Relaxed structures: Fm-3m CaF2(111) on Cmcm La3TaO7(110)

4 cells of CaF2(111) on 1 of La3TaO7(110), with [1-21] along [1-10]; the film is strained by +1.3% and +1.0% in the plane and −1.1% along its normal. The learned potential PET-MAD placed the film on the substrate, for up to three pairs of terminations. DFT then relaxed up to 6 Å on each side of the interface, with the rest of the substrate held and the rest of the film rigid, and the same atoms of each slab alone.

The interface (24 Ca, 48 F, 18 La, 42 O and 6 Ta atoms), relaxed in r2SCAN+rVV10:
138
Lattice="6.7355 0 0 0 7.7489 0 0 0 50.4" pbc="T T F"
La 0.929 7.46 6.887
O 6.369 5.897 7.175
O 6.348 1.553 7.377
La 4.2 2.221 7.42
O 3.185 0.122 7.687
O 2.893 4.067 7.756
O 1.021 7.399 9.307
O 2.501 1.979 9.428
La 5.823 5.717 9.36
O 4.817 3.411 9.48
Ta 2.958 0.047 9.688
Ta 2.781 3.961 9.65
La 6.725 1.91 9.768
O 0.909 4.203 9.886
O 4.858 0.313 9.957
O 3.28 5.848 9.98
O 2.607 0.252 11.606
O 2.892 3.675 11.659
O 6.103 5.85 11.758
O 6.365 1.937 12.105
La 1.692 5.812 12.3
La 5.055 0 12.756
La 5.055 3.875 12.756
La 1.682 1.937 13.212
O 3.745 5.812 13.407
O 3.96 1.937 13.726
O 0.796 4.141 13.941
O 0.796 7.482 13.941
O 0.15 1.937 15.473
O 5.224 4.141 15.497
O 5.224 7.482 15.497
La 3.366 5.812 15.711
Ta 0.423 0 15.877
Ta 0.423 3.875 15.877
La 4.216 1.937 16.044
O 2.358 0.267 16.259
O 2.358 3.608 16.259
O 0.696 5.812 16.282
O 0.05 0.267 17.814
O 0.05 3.608 17.814
O 3.622 5.812 18.029
O 3.837 1.937 18.348
La 5.9 5.812 18.543
La 2.527 0 18.999
La 2.527 3.875 18.999
La 5.89 1.937 19.455
O 1.186 5.822 19.722
O 1.486 1.972 20.014
O 4.9 4.122 20.096
O 4.732 7.533 20.121
O 4.281 1.982 21.746
O 2.705 4.26 21.862
O 6.632 0.391 21.961
Ta 4.607 3.913 22.014
La 0.83 5.882 22.005
Ta 4.752 0.093 22.143
O 2.747 7.368 22.177
La 1.759 1.884 22.426
O 6.561 3.578 22.372
O 5.061 5.85 22.367
O 4.341 3.814 23.998
O 4.606 0.185 24.065
La 3.36 5.952 24.311
O 1.125 5.63 24.474
O 1.195 2.044 24.634
La 6.56 3.744 24.771
F 5.191 5.71 26.046
F 2.565 7.527 26.232
F 5.756 2.141 26.543
F 2.254 3.916 26.499
Ca 4.729 0.152 26.815
Ca 1.403 1.696 26.818
Ca 1.268 5.851 27.107
Ca 4.376 3.879 27.288
F 0.108 7.68 27.663
F 3.459 1.861 27.797
F 6.602 4.225 27.773
F 3.426 5.822 27.939
F 1.159 1.972 29.233
F 4.612 0.042 29.315
F 1.205 5.878 29.425
F 4.519 3.855 29.498
Ca 0.051 0.048 30.103
Ca 3.419 1.922 30.14
Ca 0.08 3.905 30.108
Ca 3.448 5.876 30.173
F 2.309 0.059 30.894
F 5.699 1.955 30.899
F 2.279 3.876 30.892
F 5.681 5.853 30.894
F 0.067 0.033 32.459
F 3.434 1.97 32.459
F 0.067 3.908 32.459
F 3.434 5.845 32.459
Ca 2.311 0.033 33.222
Ca 5.679 1.97 33.222
Ca 2.311 3.908 33.222
Ca 5.679 5.845 33.222
F 4.555 0.032 33.985
F 1.187 1.969 33.985
F 4.555 3.906 33.985
F 1.187 5.843 33.985
F 2.312 0.033 35.559
F 5.679 1.97 35.559
F 2.312 3.908 35.559
F 5.679 5.845 35.559
Ca 4.556 0.033 36.322
Ca 1.188 1.97 36.322
Ca 4.556 3.908 36.322
Ca 1.188 5.845 36.322
F 0.064 0.032 37.084
F 3.432 1.969 37.084
F 0.064 3.906 37.084
F 3.432 5.843 37.084
F 4.559 0.03 38.659
F 1.191 1.968 38.659
F 4.559 3.905 38.659
F 1.191 5.842 38.659
Ca 0.064 0.031 39.426
Ca 3.432 1.969 39.426
Ca 0.064 3.906 39.426
Ca 3.432 5.843 39.426
F 2.312 0.029 40.19
F 5.68 1.966 40.19
F 2.312 3.903 40.19
F 5.68 5.841 40.19
F 0.078 0.03 41.738
F 3.446 1.968 41.738
F 0.078 3.905 41.738
F 3.446 5.842 41.738
Ca 2.319 0.028 42.509
Ca 5.687 1.965 42.509
Ca 2.319 3.902 42.509
Ca 5.687 5.84 42.509
F 4.567 0.029 43.298
F 1.199 1.966 43.298
F 4.567 3.904 43.298
F 1.199 5.841 43.298

The strained slab of Fm-3m CaF2(111) alone (24 Ca and 48 F atoms), relaxed in r2SCAN+rVV10:
72
Lattice="6.7355 0 0 0 7.7489 0 0 0 30.24" pbc="T T F"
F 2.345 0.007 6.616
F 5.712 1.944 6.616
F 2.345 3.881 6.617
F 5.712 5.818 6.618
Ca 4.59 0.006 7.389
Ca 1.222 1.944 7.389
Ca 4.59 3.881 7.389
Ca 1.223 5.818 7.389
F 0.099 0.006 8.159
F 3.466 1.944 8.159
F 0.099 3.881 8.159
F 3.467 5.818 8.159
F 4.593 0.006 9.704
F 1.226 1.944 9.704
F 4.593 3.881 9.704
F 1.225 5.818 9.704
Ca 0.102 0.006 10.473
Ca 3.469 1.943 10.473
Ca 0.102 3.88 10.473
Ca 3.469 5.817 10.473
F 2.347 0.006 11.236
F 5.714 1.943 11.236
F 2.346 3.88 11.236
F 5.714 5.817 11.236
F 0.104 0.005 12.806
F 3.472 1.943 12.806
F 0.104 3.88 12.806
F 3.472 5.817 12.806
Ca 2.349 0.005 13.569
Ca 5.716 1.943 13.569
Ca 2.349 3.88 13.569
Ca 5.716 5.817 13.569
F 4.592 0.004 14.332
F 1.225 1.941 14.332
F 4.592 3.878 14.332
F 1.225 5.816 14.332
F 2.349 0.005 15.905
F 5.717 1.943 15.905
F 2.349 3.88 15.905
F 5.717 5.817 15.905
Ca 4.594 0.005 16.668
Ca 1.226 1.943 16.668
Ca 4.594 3.88 16.668
Ca 1.226 5.817 16.668
F 0.102 0.004 17.431
F 3.47 1.941 17.431
F 0.102 3.878 17.431
F 3.47 5.816 17.431
F 4.596 0.003 19.006
F 1.229 1.94 19.006
F 4.596 3.877 19.006
F 1.229 5.814 19.006
Ca 0.102 0.004 19.773
Ca 3.47 1.941 19.773
Ca 0.102 3.878 19.773
Ca 3.47 5.815 19.773
F 2.35 0.001 20.536
F 5.718 1.938 20.536
F 2.35 3.876 20.536
F 5.718 5.813 20.536
F 0.115 0.003 22.085
F 3.483 1.94 22.085
F 0.115 3.877 22.085
F 3.483 5.814 22.085
Ca 2.357 0 22.855
Ca 5.724 1.937 22.855
Ca 2.357 3.875 22.855
Ca 5.724 5.812 22.855
F 4.605 0.002 23.645
F 1.237 1.939 23.645
F 4.605 3.876 23.645
F 1.237 5.813 23.645

The interface (24 Ca, 48 F, 18 La, 42 O and 6 Ta atoms), relaxed in r2SCAN+rVV10:
138
Lattice="6.7355 0 0 0 7.7489 0 0 0 51.84" pbc="T T F"
O 2.303 1.428 6.514
La 1.176 0.002 7.522
La 4.007 2.03 7.774
O 6.221 1.352 8.155
O 3.35 7.594 8.557
O 3.652 4.165 8.665
O 2.603 1.977 9.988
O 1.033 7.422 10.018
O 1.021 4.251 10.183
La 5.808 5.769 10.208
Ta 2.922 3.9 10.413
Ta 2.973 0.011 10.463
La 6.647 1.972 10.473
O 4.886 0.261 10.86
O 4.926 3.628 10.922
O 3.245 5.852 10.858
O 2.577 0.291 12.365
O 2.667 3.633 12.388
O 6.131 5.842 12.414
O 6.365 1.937 12.828
La 1.692 5.812 13.022
La 5.055 0 13.479
La 5.055 3.875 13.479
La 1.682 1.937 13.935
O 3.745 5.812 14.129
O 3.96 1.937 14.449
O 0.796 4.141 14.664
O 0.796 7.482 14.664
O 0.15 1.937 16.195
O 5.224 4.141 16.219
O 5.224 7.482 16.219
La 3.366 5.812 16.434
Ta 0.423 0 16.6
Ta 0.423 3.875 16.6
La 4.216 1.937 16.767
O 2.358 0.267 16.981
O 2.358 3.608 16.981
O 0.696 5.812 17.005
O 0.05 0.267 18.536
O 0.05 3.608 18.536
O 3.622 5.812 18.752
O 3.837 1.937 19.071
La 5.9 5.812 19.266
La 2.527 0 19.722
La 2.527 3.875 19.722
La 5.89 1.937 20.178
O 1.169 5.772 20.444
O 1.455 1.954 20.784
O 4.97 4.158 20.833
O 4.925 7.505 20.837
O 2.653 7.495 22.246
O 4.336 1.964 22.381
O 2.696 4.115 22.37
Ta 4.605 3.887 22.737
La 0.928 5.838 22.745
Ta 4.658 0.004 22.803
La 1.795 1.862 22.986
O 6.547 0.374 23.075
O 6.548 3.529 23.147
O 4.998 5.837 23.211
O 3.836 0.23 24.534
O 4.264 3.738 24.679
O 1.387 5.187 25.048
La 3.546 5.872 25.511
La 6.443 3.793 25.63
O 5.375 5.314 26.768
F 0.128 3.021 27.937
F 2.899 5.602 28.099
F 3.173 1.595 28.329
F 6.579 7.552 28.428
Ca 5.407 5.615 28.929
Ca 5.409 1.587 29.102
Ca 2.109 3.516 29.075
Ca 1.987 7.47 29.114
F 4.395 3.625 29.712
F 0.84 5.355 29.793
F 4.237 7.404 29.832
F 0.959 1.666 29.957
F 5.383 1.619 31.387
F 2.131 3.571 31.382
F 5.408 5.498 31.419
F 2.023 7.378 31.396
Ca 0.91 5.467 32.144
Ca 0.938 1.607 32.195
Ca 4.318 3.573 32.15
Ca 4.289 7.406 32.167
F 3.17 1.602 32.923
F 6.56 3.534 32.916
F 3.164 5.485 32.938
F 6.537 7.432 32.927
F 0.933 1.603 34.495
F 4.301 3.54 34.495
F 0.933 5.477 34.495
F 4.301 7.415 34.495
Ca 3.178 1.603 35.257
Ca 6.545 3.54 35.257
Ca 3.178 5.477 35.257
Ca 6.545 7.415 35.257
F 5.422 1.601 36.02
F 2.054 3.539 36.02
F 5.422 5.476 36.02
F 2.054 7.413 36.02
F 3.179 1.603 37.594
F 6.546 3.54 37.594
F 3.179 5.477 37.594
F 6.546 7.415 37.594
Ca 5.423 1.603 38.357
Ca 2.055 3.54 38.357
Ca 5.423 5.477 38.357
Ca 2.055 7.415 38.357
F 0.931 1.601 39.12
F 4.299 3.539 39.12
F 0.931 5.476 39.12
F 4.299 7.413 39.12
F 5.426 1.6 40.694
F 2.058 3.537 40.694
F 5.426 5.474 40.694
F 2.058 7.412 40.694
Ca 0.931 1.601 41.461
Ca 4.299 3.538 41.461
Ca 0.931 5.475 41.461
Ca 4.299 7.413 41.461
F 3.179 1.599 42.225
F 6.547 3.536 42.225
F 3.179 5.473 42.225
F 6.547 7.41 42.225
F 0.945 1.6 43.773
F 4.312 3.537 43.773
F 0.945 5.474 43.773
F 4.312 7.412 43.773
Ca 3.186 1.598 44.544
Ca 6.554 3.535 44.544
Ca 3.186 5.472 44.544
Ca 6.554 7.409 44.544
F 5.434 1.599 45.334
F 2.066 3.536 45.334
F 5.434 5.473 45.334
F 2.066 7.411 45.334

The interface (24 Ca, 48 F, 18 La, 42 O and 6 Ta atoms), relaxed in r2SCAN+rVV10:
138
Lattice="6.7355 0 0 0 7.7489 0 0 0 53.76" pbc="T T F"
O 2.215 6.614 7.104
La 3.994 5.746 8.032
La 1.134 7.738 8.517
O 6.074 6.452 8.743
O 3.242 7.333 9.561
O 3.622 4.261 9.657
O 0.943 7.537 11.029
O 2.471 1.951 11.057
La 5.865 5.791 11.147
O 0.991 4.189 11.204
Ta 2.91 3.84 11.413
Ta 2.94 0.029 11.455
La 6.596 2.006 11.589
O 4.851 0.316 11.79
O 4.888 3.607 11.931
O 3.149 5.845 11.881
O 2.59 0.274 13.374
O 2.652 3.614 13.389
O 6.13 5.863 13.456
O 6.365 1.937 13.833
La 1.692 5.812 14.027
La 5.055 0 14.483
La 5.055 3.875 14.483
La 1.682 1.937 14.94
O 3.745 5.812 15.134
O 3.96 1.937 15.454
O 0.796 4.141 15.669
O 0.796 7.482 15.669
O 0.15 1.937 17.2
O 5.224 4.141 17.224
O 5.224 7.482 17.224
La 3.366 5.812 17.439
Ta 0.423 0 17.605
Ta 0.423 3.875 17.605
La 4.216 1.937 17.771
O 2.358 0.267 17.986
O 2.358 3.608 17.986
O 0.696 5.812 18.01
O 0.05 0.267 19.541
O 0.05 3.608 19.541
O 3.622 5.812 19.757
O 3.837 1.937 20.076
La 5.9 5.812 20.271
La 2.527 0 20.727
La 2.527 3.875 20.727
La 5.89 1.937 21.183
O 1.152 5.774 21.505
O 1.452 2 21.738
O 4.918 7.497 21.808
O 4.969 4.139 21.858
O 2.683 7.5 23.208
O 4.425 1.973 23.376
O 2.747 4.172 23.503
La 1.024 5.883 23.7
Ta 4.665 3.899 23.782
Ta 4.665 7.7 23.772
O 6.57 0.334 24.017
La 1.728 1.91 24.038
O 5.107 5.829 24.148
O 6.645 3.662 24.216
O 3.827 0.317 25.489
O 4.404 3.499 25.734
O 1.522 2.553 26.463
La 6.506 3.847 26.763
La 3.579 1.83 27.115
O 5.458 2.564 28.19
F 0.197 4.945 29.102
F 2.963 2.326 29.601
F 3.203 6.366 29.593
F 6.606 0.374 29.818
Ca 5.424 2.305 30.343
Ca 2.105 4.419 30.366
Ca 5.459 6.301 30.393
Ca 2.001 0.434 30.499
F 4.414 4.327 31.043
F 4.258 0.473 31.188
F 0.843 2.596 31.151
F 0.98 6.221 31.278
F 2.149 4.353 32.714
F 5.42 6.289 32.715
F 2.028 0.529 32.751
F 5.413 2.42 32.772
Ca 4.311 0.498 33.51
Ca 0.93 2.458 33.49
Ca 4.327 4.353 33.484
Ca 0.948 6.299 33.533
F 6.55 0.483 34.267
F 3.176 2.43 34.276
F 6.574 4.38 34.258
F 3.188 6.314 34.262
F 4.314 0.501 35.834
F 0.946 2.438 35.834
F 4.314 4.375 35.834
F 0.946 6.313 35.834
Ca 6.558 0.501 36.597
Ca 3.19 2.438 36.597
Ca 6.558 4.375 36.597
Ca 3.19 6.313 36.597
F 2.066 0.499 37.36
F 5.434 2.437 37.36
F 2.066 4.374 37.36
F 5.434 6.311 37.36
F 6.559 0.501 38.934
F 3.191 2.438 38.934
F 6.559 4.375 38.934
F 3.191 6.313 38.934
Ca 2.067 0.501 39.696
Ca 5.435 2.438 39.696
Ca 2.067 4.375 39.696
Ca 5.435 6.313 39.696
F 4.311 0.499 40.459
F 0.944 2.437 40.459
F 4.311 4.374 40.459
F 0.944 6.311 40.459
F 2.07 0.498 42.034
F 5.438 2.435 42.034
F 2.07 4.373 42.034
F 5.438 6.31 42.034
Ca 4.311 0.499 42.801
Ca 0.943 2.436 42.801
Ca 4.311 4.373 42.801
Ca 0.943 6.311 42.801
F 6.559 0.497 43.564
F 3.191 2.434 43.564
F 6.559 4.371 43.564
F 3.191 6.308 43.564
F 4.325 0.498 45.113
F 0.957 2.435 45.113
F 4.325 4.372 45.113
F 0.957 6.31 45.113
Ca 6.566 0.495 45.883
Ca 3.198 2.433 45.883
Ca 6.566 4.37 45.883
Ca 3.198 6.307 45.883
F 2.078 0.497 46.673
F 5.446 2.434 46.673
F 2.078 4.371 46.673
F 5.446 6.309 46.673
